Relaxed structures from a DFT study of interstitial Mg at the 90° Shockley partial in Si (Fd-3m)

They can include metastable forms and reference structures, such as a clean host or a free molecule. Learned potentials proposed many of the starting structures, and made any amorphous part.

The defect in the dipole's cell (MgSi576, charge +2), relaxed in r2SCAN:
577
Lattice="18.8602 -18.9094 0.0129 21.0645 18.9094 -0.0214 0 0 15.3992" pbc="T T T"
Si 19.65 -16.15 0.023
Si 21.837 -15.346 0.02
Si 15.078 -12.988 0.018
Si 21.742 -12.99 0.015
Si 17.3 -12.197 0.018
Si 23.926 -12.161 0.013
Si 10.551 -9.859 0.016
Si 17.264 -9.833 0.014
Si 23.898 -9.82 0.009
Si 19.49 -9.05 0.012
Si 19.516 -6.69 0.012
Si 26.122 -6.702 0.002
Si 8.259 -5.883 0.011
Si 15.069 -5.894 0.006
Si 21.744 -5.903 0.009
Si 28.335 -5.939 0.023
Si 28.374 -3.594 0.036
Si 15.165 -3.528 0.005
Si 21.845 -3.544 0.009
Si 3.685 -2.759 0.021
Si 17.438 -2.755 0.006
Si 24.08 -2.756 0.003
Si 17.732 -0.405 0.014
Si 1.093 0.397 0.036
Si 19.969 0.401 -0.003
Si 20.253 2.75 0.007
Si 34.029 2.712 0.026
Si 7.341 2.79 0.002
Si 13.743 2.896 0.017
Si 22.502 3.547 0.007
Si 15.951 3.607 0.007
Si 36.237 3.559 0.01
Si 29.362 5.839 0.019
Si 16.013 5.942 0.01
Si 22.612 5.904 0.004
Si 31.61 6.647 0.004
Si 18.223 6.712 0.003
Si 24.855 6.681 0.008
Si 24.891 9.047 0.004
Si 11.642 9.061 -0.009
Si 18.246 9.058 0.006
Si 13.847 9.824 0.025
Si 20.455 9.847 -0.001
Si 27.126 9.828 0.014
Si 20.425 12.202 -0.001
Si 27.104 12.204 0.001
Si 16.019 12.938 -0.012
Si 22.633 12.992 -0.004
Si 22.543 15.351 -0.004
Si 18.108 16.129 -0.009
Si 3.356 -0.4 0.083
Si 7.631 0.427 0.073
Si 29.308 3.442 0.067
Si 13.825 12.157 0.058
Si 30.59 -2.876 0.156
Si 13.348 0.614 0.263
Si 31.143 -0.653 0.714
Si 11.135 0.617 1.255
Si 33.355 -0.612 1.674
Si 11.719 -3.423 1.806
Si 10.579 2.867 1.76
Si 16.333 -16.145 1.945
Si 18.532 -15.341 1.945
Si 18.428 -12.985 1.94
Si 25.025 -12.96 1.923
Si 13.901 -12.249 1.94
Si 20.635 -12.196 1.938
Si 13.895 -9.857 1.931
Si 20.598 -9.84 1.934
Si 27.185 -9.821 1.907
Si 16.135 -9.059 1.94
Si 29.403 -9.099 1.926
Si 9.43 -9.04 1.943
Si 22.806 -9.043 1.935
Si 29.397 -6.779 1.934
Si 16.165 -6.683 1.942
Si 22.83 -6.693 1.933
Si 9.436 -6.635 1.93
Si 18.412 -5.906 1.938
Si 25.046 -5.913 1.927
Si 11.687 -5.822 1.869
Si 25.132 -3.561 1.929
Si 4.837 -3.536 1.95
Si 18.514 -3.542 1.941
Si 33.751 -2.904 1.932
Si 20.764 -2.751 1.931
Si 14.056 -2.7 1.909
Si 21.037 -0.4 1.914
Si 27.602 -0.436 1.889
Si 23.308 0.392 1.867
Si 37.714 0.405 1.918
Si 23.612 2.74 1.918
Si 4.079 2.76 1.935
Si 16.963 2.758 1.937
Si 32.734 3.394 1.934
Si 19.188 3.55 1.934
Si 25.904 3.495 1.919
Si 6.229 3.608 1.906
Si 12.712 3.73 1.922
Si 32.725 5.808 1.923
Si 19.293 5.905 1.93
Si 25.983 5.871 1.921
Si 12.734 6.038 1.931
Si 14.948 6.74 1.935
Si 21.517 6.699 1.929
Si 8.343 6.766 1.862
Si 28.267 9.031 1.936
Si 14.952 9.067 1.946
Si 21.554 9.058 1.928
Si 17.151 9.849 1.929
Si 23.778 9.846 1.926
Si 17.118 12.192 1.928
Si 23.757 12.21 1.925
Si 19.31 12.986 1.923
Si 25.98 13.007 1.927
Si 19.216 15.336 1.917
Si 21.4 16.141 1.916
Si 21.085 18.499 1.927
Si 31.59 -6.018 2.021
Si 27.348 -2.791 1.961
Si 7.059 -2.707 1.957
Si 14.527 -0.372 2.01
Si 4.483 0.413 2.003
Si 16.744 0.404 1.962
Si 30.39 2.642 2.03
Si 28.245 6.631 1.96
Si 31.577 -3.694 2.093
Si 6.795 -0.34 2.108
Si 29.794 0.343 2.329
Si 11.233 -0.341 3.462
Si 34.264 0.342 3.687
Si 9.469 3.683 3.695
Si 26.088 -9.072 3.839
Si 12.777 -9.028 3.847
Si 12.792 -6.628 3.825
Si 24.068 -2.761 3.849
Si 10.659 -2.648 3.754
Si 24.285 -0.407 3.825
Si 36.573 -0.42 3.787
Si 1.105 0.404 3.847
Si 26.503 0.37 3.778
Si 33.995 2.707 3.826
Si 13.684 2.784 3.828
Si 22.517 3.543 3.844
Si 36.217 3.538 3.835
Si 22.624 5.906 3.847
Si 9.45 6.007 3.764
Si 24.87 6.686 3.843
Si 24.909 9.061 3.845
Si 20.414 12.194 3.849
Si 27.148 12.252 3.846
Si 22.621 12.984 3.847
Si 22.522 15.34 3.841
Si 18.112 16.144 3.839
Si 19.651 -16.146 3.87
Si 21.837 -15.341 3.871
Si 15.07 -13.006 3.858
Si 21.736 -12.991 3.863
Si 17.293 -12.21 3.861
Si 23.928 -12.195 3.858
Si 10.548 -9.866 3.863
Si 23.889 -9.852 3.856
Si 17.264 -9.845 3.859
Si 19.489 -9.059 3.858
Si 19.518 -6.7 3.857
Si 26.088 -6.745 3.85
Si 28.303 -6.046 3.854
Si 15.053 -5.868 3.864
Si 21.742 -5.906 3.856
Si 8.323 -5.804 3.864
Si 28.326 -3.74 3.864
Si 21.842 -3.551 3.852
Si 34.823 -3.614 3.883
Si 15.125 -3.491 3.87
Si 8.312 -3.389 3.854
Si 3.658 -2.768 3.865
Si 17.418 -2.741 3.867
Si 3.337 -0.408 3.871
Si 17.718 -0.392 3.922
Si 13.429 0.426 3.902
Si 19.989 0.399 3.873
Si 20.266 2.75 3.855
Si 26.978 2.696 3.875
Si 7.297 2.892 3.857
Si 15.9 3.556 3.858
Si 29.356 5.825 3.912
Si 15.991 5.908 3.859
Si 31.607 6.64 3.853
Si 18.205 6.692 3.853
Si 11.642 6.772 3.852
Si 18.235 9.042 3.852
Si 11.637 9.092 3.859
Si 13.854 9.814 3.878
Si 20.443 9.838 3.852
Si 27.148 9.86 3.853
Si 13.841 12.137 3.91
Si 16.019 12.954 3.864
Si 30.459 -2.875 4.023
Si 29.313 3.427 3.968
Si 7.705 0.602 4.124
Si 29.901 -0.628 4.53
Si 9.908 0.607 5.124
Si 27.687 -0.621 5.519
Si 10.445 2.851 5.628
Si 11.71 -3.433 5.739
Si 33.416 -0.436 5.715
Si 37.702 0.397 5.705
Si 8.357 6.747 5.714
Si 21.108 18.507 5.744
Si 16.307 -16.154 5.783
Si 18.514 -15.353 5.792
Si 18.417 -12.995 5.789
Si 25.024 -12.945 5.796
Si 13.945 -12.2 5.781
Si 20.626 -12.206 5.789
Si 20.587 -9.851 5.786
Si 13.917 -9.825 5.769
Si 27.193 -9.83 5.76
Si 22.795 -9.061 5.78
Si 29.398 -9.068 5.794
Si 9.429 -9.046 5.788
Si 16.152 -9.045 5.781
Si 16.179 -6.678 5.778
Si 22.812 -6.715 5.782
Si 29.394 -6.746 5.801
Si 9.435 -6.645 5.786
Si 31.599 -6.006 5.843
Si 18.423 -5.904 5.781
Si 25.023 -5.947 5.775
Si 11.681 -5.83 5.763
Si 4.822 -3.554 5.78
Si 25.081 -3.613 5.777
Si 18.527 -3.546 5.779
Si 27.29 -2.902 5.766
Si 20.776 -2.751 5.778
Si 33.704 -2.797 5.784
Si 7.029 -2.71 5.771
Si 14.016 -2.694 5.818
Si 21.055 -0.402 5.79
Si 4.322 0.407 5.821
Si 16.585 0.409 5.845
Si 23.292 0.405 5.769
Si 4.083 2.771 5.782
Si 16.951 2.751 5.785
Si 23.59 2.753 5.779
Si 19.185 3.542 5.776
Si 25.863 3.531 5.773
Si 32.861 3.519 5.777
Si 6.239 3.63 5.8
Si 12.658 3.584 5.754
Si 12.702 5.929 5.762
Si 19.292 5.901 5.777
Si 25.967 5.896 5.778
Si 32.789 5.889 5.771
Si 14.914 6.696 5.785
Si 21.519 6.689 5.773
Si 28.221 6.669 5.802
Si 14.936 9.036 5.799
Si 21.554 9.049 5.773
Si 28.257 9.053 5.785
Si 17.142 9.819 5.779
Si 23.779 9.834 5.772
Si 17.12 12.162 5.776
Si 23.752 12.198 5.768
Si 19.306 12.986 5.772
Si 25.973 12.991 5.77
Si 19.221 15.342 5.765
Si 21.408 16.145 5.767
Si 31.58 -3.684 5.891
Si 6.529 -0.376 5.883
Si 14.263 -0.333 5.947
Si 30.643 2.679 5.864
Si 31.233 0.376 6.155
Si 9.815 -0.373 7.309
Si 26.757 0.331 7.523
Si 10.409 -2.681 7.596
Si 24.434 -0.415 7.638
Si 34.526 0.378 7.599
Si 9.465 3.675 7.587
Si 9.442 5.998 7.641
Si 19.651 -16.149 7.714
Si 21.837 -15.346 7.718
Si 15.078 -12.988 7.71
Si 21.742 -12.99 7.713
Si 17.3 -12.197 7.715
Si 23.926 -12.161 7.712
Si 10.55 -9.859 7.717
Si 17.263 -9.832 7.712
Si 23.898 -9.82 7.708
Si 19.489 -9.05 7.711
Si 12.786 -9.049 7.696
Si 26.106 -9.041 7.685
Si 12.814 -6.664 7.675
Si 19.515 -6.691 7.711
Si 26.122 -6.701 7.699
Si 8.259 -5.883 7.709
Si 15.069 -5.894 7.705
Si 21.743 -5.903 7.707
Si 28.337 -5.938 7.721
Si 28.376 -3.592 7.726
Si 34.809 -3.626 7.687
Si 8.186 -3.51 7.698
Si 15.165 -3.528 7.704
Si 21.843 -3.545 7.708
Si 3.685 -2.759 7.719
Si 17.439 -2.755 7.704
Si 24.077 -2.757 7.697
Si 17.733 -0.405 7.713
Si 36.732 -0.417 7.661
Si 1.093 0.397 7.726
Si 19.971 0.4 7.694
Si 20.254 2.749 7.706
Si 27.004 2.691 7.662
Si 34.03 2.708 7.696
Si 7.341 2.79 7.701
Si 13.743 2.896 7.716
Si 29.307 3.449 7.683
Si 22.503 3.546 7.704
Si 15.951 3.607 7.707
Si 36.237 3.559 7.7
Si 29.358 5.845 7.716
Si 16.013 5.942 7.709
Si 22.612 5.904 7.703
Si 31.609 6.647 7.692
Si 11.646 6.739 7.683
Si 18.223 6.712 7.703
Si 24.856 6.68 7.704
Si 24.891 9.046 7.702
Si 11.642 9.061 7.69
Si 18.247 9.058 7.705
Si 13.848 9.823 7.725
Si 20.455 9.848 7.698
Si 27.126 9.827 7.713
Si 20.425 12.202 7.694
Si 27.104 12.203 7.701
Si 16.018 12.944 7.693
Si 22.633 12.993 7.694
Si 22.543 15.351 7.691
Si 18.109 16.13 7.688
Si 30.593 -2.866 7.849
Si 3.356 -0.4 7.78
Si 7.631 0.427 7.771
Si 13.826 12.156 7.756
Si 13.348 0.614 7.963
Si 31.124 -0.616 8.332
Si 11.135 0.616 8.954
Si 33.341 -0.599 9.356
Si 11.719 -3.423 9.506
Si 10.578 2.868 9.46
Si 16.348 -16.145 9.625
Si 18.546 -15.338 9.641
Si 18.43 -12.983 9.636
Si 25.026 -12.96 9.622
Si 13.905 -12.251 9.634
Si 20.637 -12.195 9.636
Si 13.892 -9.856 9.629
Si 20.598 -9.84 9.633
Si 27.186 -9.821 9.607
Si 16.134 -9.061 9.639
Si 29.404 -9.099 9.626
Si 9.429 -9.039 9.641
Si 22.806 -9.044 9.634
Si 29.397 -6.779 9.632
Si 16.164 -6.684 9.641
Si 22.827 -6.695 9.632
Si 9.435 -6.634 9.63
Si 18.411 -5.907 9.637
Si 25.043 -5.919 9.625
Si 11.687 -5.822 9.569
Si 25.119 -3.568 9.626
Si 4.838 -3.536 9.648
Si 18.512 -3.543 9.64
Si 33.744 -2.894 9.636
Si 20.763 -2.752 9.63
Si 14.055 -2.7 9.608
Si 27.523 -0.456 9.587
Si 21.035 -0.4 9.613
Si 23.305 0.392 9.561
Si 37.735 0.407 9.597
Si 23.61 2.74 9.618
Si 4.08 2.76 9.633
Si 16.963 2.757 9.636
Si 32.755 3.405 9.61
Si 19.189 3.549 9.633
Si 25.903 3.497 9.611
Si 6.231 3.608 9.605
Si 12.712 3.73 9.621
Si 32.717 5.827 9.627
Si 19.294 5.903 9.629
Si 25.981 5.872 9.62
Si 12.734 6.037 9.631
Si 14.948 6.739 9.635
Si 21.517 6.699 9.627
Si 8.344 6.766 9.562
Si 28.266 9.031 9.638
Si 14.953 9.066 9.645
Si 21.554 9.058 9.626
Si 17.151 9.847 9.63
Si 23.779 9.846 9.625
Si 17.119 12.191 9.627
Si 23.757 12.21 9.623
Si 19.313 12.981 9.621
Si 25.98 13.007 9.626
Si 19.223 15.33 9.607
Si 21.406 16.139 9.615
Si 21.102 18.497 9.624
Si 31.592 -6.02 9.719
Si 27.34 -2.814 9.655
Si 7.06 -2.707 9.656
Si 14.527 -0.372 9.709
Si 4.484 0.414 9.7
Si 16.744 0.403 9.661
Si 30.319 2.68 9.691
Si 28.242 6.629 9.657
Si 31.574 -3.694 9.78
Si 6.796 -0.34 9.807
Si 29.724 0.316 9.944
Si 11.233 -0.341 11.162
Si 34.368 0.325 11.396
Mg 31.836 1.17 11.415
Si 9.47 3.683 11.395
Si 26.089 -9.073 11.539
Si 12.777 -9.028 11.547
Si 12.792 -6.628 11.525
Si 24.064 -2.764 11.549
Si 10.659 -2.648 11.454
Si 24.264 -0.41 11.527
Si 36.666 -0.443 11.49
Si 1.113 0.406 11.547
Si 26.477 0.377 11.486
Si 34.061 2.749 11.529
Si 13.684 2.783 11.527
Si 22.516 3.543 11.544
Si 36.288 3.559 11.535
Si 22.623 5.906 11.547
Si 9.45 6.007 11.464
Si 24.869 6.686 11.543
Si 24.908 9.061 11.545
Si 20.417 12.192 11.548
Si 27.148 12.252 11.546
Si 22.623 12.982 11.546
Si 22.526 15.338 11.541
Si 18.126 16.117 11.539
Si 19.657 -16.146 11.569
Si 21.842 -15.34 11.57
Si 15.074 -12.99 11.559
Si 21.738 -12.991 11.562
Si 17.303 -12.206 11.561
Si 23.93 -12.194 11.558
Si 10.547 -9.859 11.563
Si 23.889 -9.852 11.556
Si 17.265 -9.842 11.559
Si 19.491 -9.059 11.558
Si 19.517 -6.7 11.557
Si 26.086 -6.747 11.55
Si 28.303 -6.051 11.554
Si 15.053 -5.868 11.564
Si 21.741 -5.907 11.556
Si 8.322 -5.803 11.564
Si 28.317 -3.745 11.565
Si 21.838 -3.553 11.552
Si 34.822 -3.611 11.579
Si 15.125 -3.491 11.57
Si 8.312 -3.388 11.554
Si 3.661 -2.768 11.564
Si 17.418 -2.742 11.567
Si 3.344 -0.408 11.571
Si 17.717 -0.392 11.622
Si 13.429 0.426 11.601
Si 19.988 0.398 11.572
Si 20.266 2.749 11.554
Si 26.96 2.699 11.578
Si 7.297 2.892 11.556
Si 15.9 3.555 11.557
Si 29.354 5.833 11.617
Si 15.991 5.907 11.559
Si 31.603 6.645 11.559
Si 18.205 6.689 11.552
Si 11.642 6.772 11.552
Si 18.236 9.04 11.55
Si 11.638 9.092 11.559
Si 13.856 9.814 11.577
Si 20.444 9.837 11.552
Si 27.147 9.86 11.554
Si 13.842 12.138 11.609
Si 16.021 12.953 11.562
Si 30.457 -2.896 11.713
Si 29.298 3.43 11.683
Si 7.706 0.602 11.823
Si 29.855 -0.665 12.233
Si 9.908 0.607 12.824
Si 27.645 -0.613 13.234
Si 10.445 2.851 13.328
Si 11.709 -3.433 13.439
Si 33.426 -0.439 13.428
Si 37.724 0.4 13.427
Si 8.358 6.747 13.414
Si 21.125 18.505 13.447
Si 16.321 -16.154 13.502
Si 18.527 -15.35 13.494
Si 18.42 -12.992 13.492
Si 25.025 -12.945 13.496
Si 13.947 -12.201 13.487
Si 20.629 -12.205 13.489
Si 13.916 -9.825 13.471
Si 20.588 -9.85 13.487
Si 27.193 -9.83 13.46
Si 22.796 -9.06 13.48
Si 29.399 -9.069 13.494
Si 9.427 -9.044 13.491
Si 16.152 -9.045 13.482
Si 16.178 -6.678 13.478
Si 22.812 -6.714 13.482
Si 29.393 -6.747 13.503
Si 9.434 -6.643 13.486
Si 31.598 -6.009 13.541
Si 18.423 -5.905 13.481
Si 25.024 -5.947 13.476
Si 11.681 -5.83 13.463
Si 4.822 -3.553 13.481
Si 25.077 -3.611 13.479
Si 18.526 -3.546 13.48
Si 27.291 -2.906 13.472
Si 20.775 -2.751 13.48
Si 33.702 -2.807 13.481
Si 7.03 -2.71 13.471
Si 14.016 -2.694 13.518
Si 21.051 -0.402 13.492
Si 4.323 0.408 13.523
Si 16.585 0.409 13.545
Si 23.287 0.405 13.477
Si 4.084 2.772 13.483
Si 16.951 2.751 13.484
Si 23.587 2.754 13.48
Si 19.185 3.541 13.476
Si 25.859 3.534 13.484
Si 32.875 3.522 13.499
Si 6.24 3.63 13.501
Si 12.658 3.584 13.454
Si 12.702 5.929 13.462
Si 19.292 5.9 13.477
Si 25.965 5.898 13.479
Si 32.786 5.898 13.473
Si 14.914 6.696 13.484
Si 21.519 6.689 13.473
Si 28.22 6.667 13.511
Si 14.936 9.035 13.499
Si 21.554 9.049 13.473
Si 28.257 9.053 13.486
Si 17.143 9.816 13.476
Si 23.779 9.833 13.472
Si 17.122 12.158 13.473
Si 23.753 12.198 13.469
Si 19.309 12.98 13.473
Si 25.973 12.992 13.47
Si 19.227 15.336 13.475
Si 21.413 16.142 13.468
Si 31.575 -3.685 13.593
Si 6.53 -0.375 13.584
Si 14.263 -0.333 13.647
Si 30.635 2.69 13.611
Si 31.189 0.332 13.922
Si 9.815 -0.373 15.009
Si 10.409 -2.681 15.296
Si 24.434 -0.414 15.342
Si 26.756 0.336 15.255
Si 34.523 0.381 15.314
Si 9.465 3.675 15.287
Si 9.442 5.998 15.341
Si 12.786 -9.049 15.398
Si 26.105 -9.041 15.385
Si 12.814 -6.664 15.375
Si 34.812 -3.635 15.387
Si 8.186 -3.51 15.398
Si 36.73 -0.417 15.368
Si 27.006 2.694 15.367
Si 11.646 6.739 15.382
